Relaxed structures from a DFT study of the etch step (*O)3Sn(OH) + HF(g) → (*O)3SnF + H2O(g) (HF replacing OH; Sn in place of the reacting Si atom) on α-cristobalite SiO2(101) with 4.9 single silanols per nm²

They can include metastable forms, forms that only their symmetry keeps from distorting, and reference structures, such as a clean host or a free molecule. Many lattices were held, and may come from another functional. Learned potentials proposed many of the starting structures, and made any amorphous part.

A slab (1 F, 17 H, 64 O, 31 Si and 1 Sn atoms), relaxed in r2SCAN+rVV10 with the first 40 atoms held:
114
Lattice="12.8567 0 0 -2.0524 12.6918 0 0 0 25" pbc="T T F"
H 7.08 2.814 6
H 3.353 5.987 6
H -0.375 9.16 6
H 8.755 12.333 6
H 1.73 0.184 6.474
H 10.859 3.357 6.474
H 7.132 6.53 6.474
H 3.405 9.703 6.474
O 5.86 1.102 7.332
O 2.133 4.275 7.332
O 11.262 7.448 7.332
O 7.535 10.621 7.332
Si 6.589 2.542 7.355
Si 2.862 5.715 7.355
Si -0.866 8.888 7.355
Si 8.264 12.061 7.355
Si 2.254 0.295 7.843
O 9.267 0.518 7.774
Si 11.383 3.467 7.843
O 5.539 3.691 7.774
Si 7.656 6.64 7.843
O 1.812 6.864 7.774
Si 3.929 9.813 7.843
O 10.941 10.037 7.774
O 0 2.816 7.898
O 9.129 5.989 7.898
O 5.402 9.162 7.898
O 1.675 12.335 7.898
Si 5.232 0.017 8.345
O 2.383 1.84 8.29
Si 1.505 3.19 8.345
O 11.512 5.013 8.29
Si 10.634 6.363 8.345
O 7.785 8.186 8.29
Si 6.907 9.536 8.345
O 4.058 11.358 8.29
O 7.806 2.577 8.414
O 4.078 5.75 8.414
O 0.351 8.923 8.414
O 9.481 12.096 8.414
Si 5.38 4.892 8.848
Si 1.652 8.065 8.848
Si 9.106 1.717 8.856
O 10.407 2.676 8.863
O 6.678 5.852 8.865
O 2.955 9.02 8.868
Si 10.776 11.239 8.85
O -0.773 12.188 8.866
O 1.549 3.878 9.802
O 10.67 7.023 9.816
O 6.899 10.179 9.828
O 5.235 0.601 9.856
O 5.203 4.294 10.339
O 1.466 7.474 10.343
O 10.536 10.664 10.341
O 8.929 1.137 10.353
O 0.203 2.158 11.207
Si 0.897 3.617 11.248
O 9.148 5.407 11.205
O 5.528 8.43 11.209
O 1.599 11.695 11.241
Si 4.449 0.422 11.258
Si 9.982 6.791 11.25
Si 6.213 9.914 11.263
O 3.422 1.672 11.441
O -0.173 4.785 11.576
O 8.988 8.021 11.579
O 5.121 11.019 11.659
Si 9.501 1.401 11.853
Si 5.7 4.447 11.871
Si 1.926 7.686 11.877
Si 11.039 10.852 11.867
O 10.98 0.776 12.017
O 9.649 2.996 12.123
O 7.185 3.864 12.1
O 3.407 7.088 12.141
O -0.384 10.135 12.055
O -1.591 12.407 12.242
Si 12.515 1.118 12.331
Si 8.725 4.301 12.321
O 5.78 6.013 12.28
Si 4.971 7.397 12.32
O 2.037 9.256 12.252
Si 1.134 10.598 12.341
O 2.051 3.701 12.383
O 11.134 6.772 12.389
O 7.375 9.956 12.401
O 5.413 0.528 12.546
Si 3.32 2.733 12.671
Si -0.4 5.901 12.73
Si 8.713 9.117 12.736
O 4.656 3.638 12.8
O 0.876 6.898 12.823
O 9.966 10.132 12.849
O 8.555 0.72 12.942
Sn 4.945 12.285 13.158
O -0.131 1.798 13.798
O 8.938 4.955 13.8
O 5.231 8.091 13.806
O 1.289 11.238 13.833
H 0.777 1.749 14.137
O 2.941 1.973 14.063
H 9.84 4.899 14.148
O -0.741 5.173 14.147
H 6.164 8.078 14.087
O 8.334 8.362 14.138
H 4.634 9.545 14.082
H 3.461 1.191 14.284
H -0.361 4.298 14.296
H 8.781 7.53 14.332
O 4.283 10.472 14.273
H 2.003 10.856 14.353
F 6.869 0.061 15.039
H 4.487 10.715 15.189

A slab (1 F, 17 H, 64 O, 31 Si and 1 Sn atoms), relaxed in r2SCAN+rVV10 with the first 40 atoms held:
114
Lattice="12.8567 0 0 -2.0524 12.6918 0 0 0 25" pbc="T T F"
H 7.08 2.814 6
H 3.353 5.987 6
H -0.375 9.16 6
H 8.755 12.333 6
H 1.73 0.184 6.474
H 10.859 3.357 6.474
H 7.132 6.53 6.474
H 3.405 9.703 6.474
O 5.86 1.102 7.332
O 2.133 4.275 7.332
O 11.262 7.448 7.332
O 7.535 10.621 7.332
Si 6.589 2.542 7.355
Si 2.862 5.715 7.355
Si -0.866 8.888 7.355
Si 8.264 12.061 7.355
Si 2.254 0.295 7.843
O 9.267 0.518 7.774
Si 11.383 3.467 7.843
O 5.539 3.691 7.774
Si 7.656 6.64 7.843
O 1.812 6.864 7.774
Si 3.929 9.813 7.843
O 10.941 10.037 7.774
O 0 2.816 7.898
O 9.129 5.989 7.898
O 5.402 9.162 7.898
O 1.675 12.335 7.898
Si 5.232 0.017 8.345
O 2.383 1.84 8.29
Si 1.505 3.19 8.345
O 11.512 5.013 8.29
Si 10.634 6.363 8.345
O 7.785 8.186 8.29
Si 6.907 9.536 8.345
O 4.058 11.358 8.29
O 7.806 2.577 8.414
O 4.078 5.75 8.414
O 0.351 8.923 8.414
O 9.481 12.096 8.414
Si 1.648 8.064 8.849
Si 9.107 1.719 8.851
O 10.409 2.674 8.865
Si 5.379 4.892 8.856
O 6.68 5.848 8.864
O 2.955 9.018 8.868
Si 10.779 11.238 8.852
O -0.773 12.191 8.864
O 1.558 3.889 9.797
O 10.664 7.03 9.813
O 6.907 10.144 9.84
O 5.246 0.612 9.852
O 1.431 7.473 10.336
O 10.552 10.677 10.349
O 8.932 1.15 10.362
O 5.206 4.31 10.355
Si 4.444 0.427 11.244
O 0.195 2.19 11.197
Si 0.902 3.643 11.243
O 9.073 5.503 11.222
O 1.636 11.689 11.241
Si 9.968 6.85 11.251
O 5.603 8.346 11.271
Si 6.243 9.834 11.276
O 3.403 1.654 11.438
O -0.166 4.809 11.57
O 9.023 8.115 11.575
O 5.078 10.909 11.606
Si 9.539 1.504 11.833
Si 5.687 4.439 11.899
Si 1.916 7.682 11.865
Si 11.067 10.889 11.871
O 10.983 0.828 12.042
O 9.686 3.097 12.041
O 7.185 3.866 12.111
O 3.389 7.052 12.065
O -0.362 10.172 12.069
O 2.041 9.246 12.24
O -1.573 12.452 12.218
Si 12.531 1.155 12.332
Si 8.711 4.36 12.316
O 2.056 3.704 12.382
O 5.739 5.98 12.377
O 11.122 6.786 12.385
Si 4.932 7.373 12.389
O 7.387 10.008 12.414
Si 1.169 10.606 12.368
O 5.457 0.58 12.506
Si 3.303 2.709 12.674
Si -0.411 5.919 12.728
O 4.657 3.582 12.806
O 0.867 6.908 12.828
Si 8.742 9.182 12.762
O 9.98 10.216 12.866
Sn 5.05 12.349 12.887
O 8.553 0.903 12.962
O -0.115 1.834 13.798
O 8.946 4.948 13.814
O 1.393 11.269 13.822
O 5.008 8.087 13.855
O 2.907 1.919 14.044
H 0.796 1.793 14.134
H 9.861 4.921 14.133
O -0.77 5.179 14.135
H 3.293 1.043 14.184
H 5.886 8.203 14.242
O 8.403 8.427 14.16
H -0.377 4.312 14.293
H 8.845 7.593 14.354
H 1.927 10.708 14.451
F 4.985 11.677 14.678
H 3.495 9.118 14.816
O 3.038 9.81 15.32
H 3.737 10.462 15.472

A slab (1 F, 17 H, 64 O, 31 Si and 1 Sn atoms), relaxed in r2SCAN+rVV10 with the first 40 atoms held:
114
Lattice="12.8567 0 0 -2.0524 12.6918 0 0 0 25" pbc="T T F"
H 7.08 2.814 6
H 3.353 5.987 6
H -0.375 9.16 6
H 8.755 12.333 6
H 1.73 0.184 6.474
H 10.859 3.357 6.474
H 7.132 6.53 6.474
H 3.405 9.703 6.474
O 5.86 1.102 7.332
O 2.133 4.275 7.332
O 11.262 7.448 7.332
O 7.535 10.621 7.332
Si 6.589 2.542 7.355
Si 2.862 5.715 7.355
Si -0.866 8.888 7.355
Si 8.264 12.061 7.355
Si 2.254 0.295 7.843
O 9.267 0.518 7.774
Si 11.383 3.467 7.843
O 5.539 3.691 7.774
Si 7.656 6.64 7.843
O 1.812 6.864 7.774
Si 3.929 9.813 7.843
O 10.941 10.037 7.774
O 0 2.816 7.898
O 9.129 5.989 7.898
O 5.402 9.162 7.898
O 1.675 12.335 7.898
Si 5.232 0.017 8.345
O 2.383 1.84 8.29
Si 1.505 3.19 8.345
O 11.512 5.013 8.29
Si 10.634 6.363 8.345
O 7.785 8.186 8.29
Si 6.907 9.536 8.345
O 4.058 11.358 8.29
O 7.806 2.577 8.414
O 4.078 5.75 8.414
O 0.351 8.923 8.414
O 9.481 12.096 8.414
Si 10.775 11.238 8.849
Si 9.105 1.717 8.858
O 10.407 2.673 8.866
Si 5.379 4.893 8.858
O 6.682 5.845 8.864
Si 1.652 8.069 8.857
O 2.959 9.018 8.865
O -0.774 12.187 8.866
O 1.539 3.872 9.806
O 10.654 7.025 9.817
O 6.963 10.148 9.827
O 5.244 0.61 9.852
O 10.514 10.668 10.336
O 8.916 1.149 10.368
O 5.19 4.33 10.364
O 1.46 7.54 10.374
Si 4.437 0.414 11.239
O 0.131 2.197 11.216
O 9.107 5.448 11.226
O 5.608 8.312 11.182
Si 6.23 9.81 11.215
O 1.607 11.683 11.206
Si 0.871 3.636 11.25
Si 9.96 6.824 11.253
O 3.402 1.645 11.436
O 5.049 10.879 11.458
O -0.169 4.829 11.572
O 8.978 8.066 11.58
Si 9.467 1.447 11.872
Si 5.649 4.453 11.915
Si 1.907 7.755 11.919
Si 11.009 10.881 11.86
O -0.415 10.167 12.045
O 10.927 0.805 12.087
O 9.604 3.034 12.14
O 7.149 3.893 12.131
O 3.392 7.173 12.159
O -1.631 12.443 12.209
Si 12.477 1.148 12.349
Si 8.683 4.347 12.344
O 2.028 3.683 12.385
O 5.69 5.99 12.412
O 11.115 6.8 12.387
Si 4.961 7.423 12.384
O 1.984 9.314 12.354
O 7.335 9.982 12.396
Si 1.089 10.663 12.367
O 5.445 0.519 12.509
Si 3.279 2.691 12.678
Si -0.414 5.937 12.732
Si 8.69 9.155 12.745
O 4.621 3.584 12.811
O 0.857 6.933 12.839
O 9.927 10.188 12.85
Sn 4.988 12.188 12.879
O 8.474 0.774 12.96
O -0.143 1.813 13.815
O 8.915 4.988 13.823
O 5.222 8.229 13.791
O 1.183 11.482 13.759
O 2.887 1.883 14.037
H 3.177 0.959 14.099
H 0.774 1.778 14.135
O -0.775 5.2 14.139
H 6.13 8.158 14.133
O 8.328 8.402 14.145
H 9.824 4.945 14.154
H -0.365 4.345 14.315
H 8.774 7.571 14.344
H 4.958 10.153 14.27
O 4.802 11.092 14.505
H 1.627 11.132 14.56
H 3.545 11.02 15.366
F 2.691 10.922 15.821

A slab (1 F, 17 H, 64 O, 31 Si and 1 Sn atoms), relaxed in r2SCAN+rVV10 with the first 40 atoms held:
114
Lattice="12.8567 0 0 -2.0524 12.6918 0 0 0 25" pbc="T T F"
H 7.08 2.814 6
H 3.353 5.987 6
H -0.375 9.16 6
H 8.755 12.333 6
H 1.73 0.184 6.474
H 10.859 3.357 6.474
H 7.132 6.53 6.474
H 3.405 9.703 6.474
O 5.86 1.102 7.332
O 2.133 4.275 7.332
O 11.262 7.448 7.332
O 7.535 10.621 7.332
Si 6.589 2.542 7.355
Si 2.862 5.715 7.355
Si -0.866 8.888 7.355
Si 8.264 12.061 7.355
Si 2.254 0.295 7.843
O 9.267 0.518 7.774
Si 11.383 3.467 7.843
O 5.539 3.691 7.774
Si 7.656 6.64 7.843
O 1.812 6.864 7.774
Si 3.929 9.813 7.843
O 10.941 10.037 7.774
O 0 2.816 7.898
O 9.129 5.989 7.898
O 5.402 9.162 7.898
O 1.675 12.335 7.898
Si 5.232 0.017 8.345
O 2.383 1.84 8.29
Si 1.505 3.19 8.345
O 11.512 5.013 8.29
Si 10.634 6.363 8.345
O 7.785 8.186 8.29
Si 6.907 9.536 8.345
O 4.058 11.358 8.29
O 7.806 2.577 8.414
O 4.078 5.75 8.414
O 0.351 8.923 8.414
O 9.481 12.096 8.414
Si 10.773 11.236 8.847
Si 9.106 1.717 8.856
O 10.408 2.673 8.866
Si 5.38 4.895 8.854
O 6.682 5.848 8.863
Si 1.651 8.066 8.854
O 2.956 9.02 8.866
O -0.773 12.184 8.867
O 1.554 3.87 9.808
O 10.665 7.036 9.811
O 6.956 10.156 9.827
O 5.219 0.599 9.861
O 10.49 10.655 10.324
O 8.928 1.15 10.37
O 5.21 4.33 10.36
O 1.466 7.497 10.355
O 0.192 2.17 11.219
O 9.137 5.446 11.21
O 5.617 8.325 11.185
Si 6.25 9.815 11.228
Si 4.448 0.427 11.275
Si 0.903 3.621 11.258
Si 9.984 6.824 11.25
O 1.649 11.685 11.316
O 3.417 1.657 11.498
O 5.072 10.884 11.504
O -0.158 4.796 11.583
O 8.994 8.055 11.59
Si 11.034 10.842 11.835
Si 9.528 1.456 11.855
Si 5.702 4.467 11.899
Si 1.936 7.713 11.892
O -0.399 10.097 11.947
O 10.98 0.794 12.046
O 9.667 3.042 12.115
O 7.195 3.884 12.108
O 3.42 7.117 12.12
O -1.583 12.401 12.183
Si 12.534 1.107 12.334
Si 8.728 4.343 12.327
O 2.023 9.275 12.293
O 2.051 3.687 12.401
O 5.759 6.006 12.389
O 11.144 6.791 12.378
Si 4.978 7.415 12.376
O 7.366 9.982 12.398
Si 1.078 10.59 12.382
O 5.489 0.563 12.517
Si 3.326 2.736 12.716
Si -0.392 5.922 12.729
O 4.675 3.619 12.811
O 0.892 6.901 12.829
Si 8.716 9.148 12.753
O 9.963 10.169 12.851
Sn 5.046 12.248 12.865
O 8.551 0.801 12.97
O -0.099 1.746 13.813
O 8.955 4.975 13.81
O 5.185 8.214 13.792
O 0.953 11.172 13.87
O 2.977 2.02 14.132
H 9.866 4.94 14.14
O -0.763 5.205 14.145
H 6.09 8.188 14.141
H 0.796 1.662 14.176
O 8.351 8.406 14.156
H -0.315 4.378 14.357
H 8.792 7.574 14.359
H 1.635 11.617 14.395
H 3.634 1.443 14.541
H 4.742 10.384 14.497
O 4.747 11.352 14.599
H 3.529 11.984 15.222
F 2.709 12.476 15.441

A slab (1 F, 17 H, 64 O, 31 Si and 1 Sn atoms), relaxed in r2SCAN+rVV10 with the first 40 atoms held:
114
Lattice="12.8567 0 0 -2.0524 12.6918 0 0 0 25" pbc="T T F"
H 7.08 2.814 6
H 3.353 5.987 6
H -0.375 9.16 6
H 8.755 12.333 6
H 1.73 0.184 6.474
H 10.859 3.357 6.474
H 7.132 6.53 6.474
H 3.405 9.703 6.474
O 5.86 1.102 7.332
O 2.133 4.275 7.332
O 11.262 7.448 7.332
O 7.535 10.621 7.332
Si 6.589 2.542 7.355
Si 2.862 5.715 7.355
Si -0.866 8.888 7.355
Si 8.264 12.061 7.355
Si 2.254 0.295 7.843
O 9.267 0.518 7.774
Si 11.383 3.467 7.843
O 5.539 3.691 7.774
Si 7.656 6.64 7.843
O 1.812 6.864 7.774
Si 3.929 9.813 7.843
O 10.941 10.037 7.774
O 0 2.816 7.898
O 9.129 5.989 7.898
O 5.402 9.162 7.898
O 1.675 12.335 7.898
Si 5.232 0.017 8.345
O 2.383 1.84 8.29
Si 1.505 3.19 8.345
O 11.512 5.013 8.29
Si 10.634 6.363 8.345
O 7.785 8.186 8.29
Si 6.907 9.536 8.345
O 4.058 11.358 8.29
O 7.806 2.577 8.414
O 4.078 5.75 8.414
O 0.351 8.923 8.414
O 9.481 12.096 8.414
Si 9.103 1.715 8.86
O 10.407 2.671 8.865
Si 5.379 4.893 8.854
O 6.682 5.846 8.865
Si 1.651 8.067 8.852
O 2.956 9.019 8.867
Si 10.779 11.24 8.852
O -0.773 12.193 8.865
O 5.238 0.644 9.83
O 1.546 3.875 9.806
O 10.655 7.017 9.82
O 6.926 10.158 9.829
O 8.903 1.144 10.363
O 5.194 4.322 10.36
O 1.447 7.505 10.354
O 10.575 10.678 10.354
Si 4.439 0.451 11.212
O 0.143 2.202 11.216
Si 0.878 3.641 11.249
O 9.121 5.431 11.236
O 5.565 8.383 11.219
Si 6.215 9.879 11.25
O 1.642 11.701 11.215
Si 9.962 6.815 11.258
O 3.371 1.663 11.399
O -0.164 4.831 11.573
O 8.984 8.056 11.582
O 5.092 10.986 11.55
Si 9.457 1.411 11.869
Si 5.662 4.466 11.904
Si 1.914 7.724 11.889
Si 11.044 10.899 11.888
O 10.934 0.791 12.044
O 9.595 3.002 12.145
O 7.151 3.891 12.148
O 3.387 7.113 12.125
O -0.368 10.227 12.141
O -1.618 12.465 12.248
Si 12.467 1.16 12.341
O 2.03 9.291 12.274
O 2.034 3.691 12.391
Si 8.696 4.326 12.351
O 5.706 6.009 12.378
O 11.118 6.797 12.392
Si 4.943 7.432 12.38
O 7.361 9.985 12.402
Si 1.169 10.654 12.369
O 5.449 0.624 12.459
Si 3.285 2.695 12.652
Si -0.41 5.938 12.734
Si 8.707 9.154 12.744
O 4.644 3.573 12.808
O 0.857 6.941 12.835
O 9.955 10.18 12.847
O 8.51 0.717 12.97
Sn 4.922 12.247 13.042
O -0.194 1.85 13.807
O 8.927 4.961 13.833
O 5.134 8.191 13.819
O 1.385 11.37 13.82
O 2.966 1.875 14.027
H 3.185 0.931 14.051
O -0.756 5.192 14.14
H 0.701 1.785 14.173
H 5.849 1.757 14.202
H 9.837 4.926 14.163
H 6.038 8.195 14.167
O 8.364 8.409 14.152
H -0.387 4.311 14.279
H 8.806 7.576 14.347
H 4.539 10.162 14.292
H 2.237 11.195 14.258
O 4.305 11.089 14.488
F 6.4 1.232 14.751

A slab (1 F, 17 H, 64 O, 31 Si and 1 Sn atoms), relaxed in r2SCAN+rVV10 with the first 40 atoms held:
114
Lattice="12.8567 0 0 -2.0524 12.6918 0 0 0 25" pbc="T T F"
H 7.08 2.814 6
H 3.353 5.987 6
H -0.375 9.16 6
H 8.755 12.333 6
H 1.73 0.184 6.474
H 10.859 3.357 6.474
H 7.132 6.53 6.474
H 3.405 9.703 6.474
O 5.86 1.102 7.332
O 2.133 4.275 7.332
O 11.262 7.448 7.332
O 7.535 10.621 7.332
Si 6.589 2.542 7.355
Si 2.862 5.715 7.355
Si -0.866 8.888 7.355
Si 8.264 12.061 7.355
Si 2.254 0.295 7.843
O 9.267 0.518 7.774
Si 11.383 3.467 7.843
O 5.539 3.691 7.774
Si 7.656 6.64 7.843
O 1.812 6.864 7.774
Si 3.929 9.813 7.843
O 10.941 10.037 7.774
O 0 2.816 7.898
O 9.129 5.989 7.898
O 5.402 9.162 7.898
O 1.675 12.335 7.898
Si 5.232 0.017 8.345
O 2.383 1.84 8.29
Si 1.505 3.19 8.345
O 11.512 5.013 8.29
Si 10.634 6.363 8.345
O 7.785 8.186 8.29
Si 6.907 9.536 8.345
O 4.058 11.358 8.29
O 7.806 2.577 8.414
O 4.078 5.75 8.414
O 0.351 8.923 8.414
O 9.481 12.096 8.414
Si 1.651 8.065 8.849
Si 9.104 1.716 8.86
O 10.408 2.673 8.865
Si 5.38 4.894 8.853
O 6.682 5.848 8.864
O 2.954 9.02 8.867
Si 10.779 11.239 8.852
O -0.774 12.192 8.864
O 5.225 0.62 9.848
O 1.538 3.878 9.803
O 10.651 7.024 9.817
O 6.944 10.162 9.825
O 1.455 7.482 10.343
O 10.567 10.669 10.349
O 8.912 1.149 10.367
O 5.196 4.328 10.357
Si 4.423 0.46 11.241
O 0.128 2.208 11.212
Si 0.86 3.65 11.242
O 9.118 5.439 11.232
O 5.544 8.397 11.195
Si 6.21 9.882 11.229
O 1.59 11.727 11.246
Si 9.957 6.824 11.254
O 3.393 1.702 11.426
O 5.084 10.994 11.496
O -0.187 4.841 11.554
O 8.972 8.065 11.575
Si 9.459 1.427 11.875
Si 5.663 4.486 11.901
Si 1.914 7.715 11.878
Si 11.03 10.896 11.884
O 10.931 0.803 12.073
O 7.149 3.901 12.137
O 3.389 7.117 12.141
O -0.392 10.208 12.147
O 9.592 3.016 12.15
O 2.024 9.289 12.228
O -1.625 12.462 12.227
Si 12.472 1.163 12.345
O 2.007 3.715 12.387
Si 8.688 4.339 12.35
O 5.736 6.038 12.353
O 11.112 6.813 12.39
Si 4.948 7.442 12.365
O 7.337 9.989 12.398
Si 1.145 10.638 12.371
O 5.415 0.59 12.514
Si 3.28 2.751 12.666
Si -0.419 5.944 12.722
Si 8.689 9.159 12.736
O 4.612 3.656 12.806
O 0.854 6.94 12.825
O 9.931 10.19 12.844
O 8.496 0.733 12.968
Sn 4.925 12.245 12.984
O -0.157 1.839 13.81
O 8.919 4.983 13.829
O 5.166 8.208 13.803
O 1.378 11.276 13.853
O 2.899 1.963 14.043
H 0.756 1.797 14.137
O -0.765 5.198 14.129
H 6.079 8.184 14.135
O 8.334 8.411 14.141
H 3.362 1.134 14.218
H 9.827 4.939 14.162
H 4.636 10.039 14.243
H -0.373 4.329 14.282
H 8.773 7.574 14.333
H 2.223 11.041 14.264
O 4.38 10.969 14.412
F 6.714 0.517 15.193
H 4.538 12.289 15.43
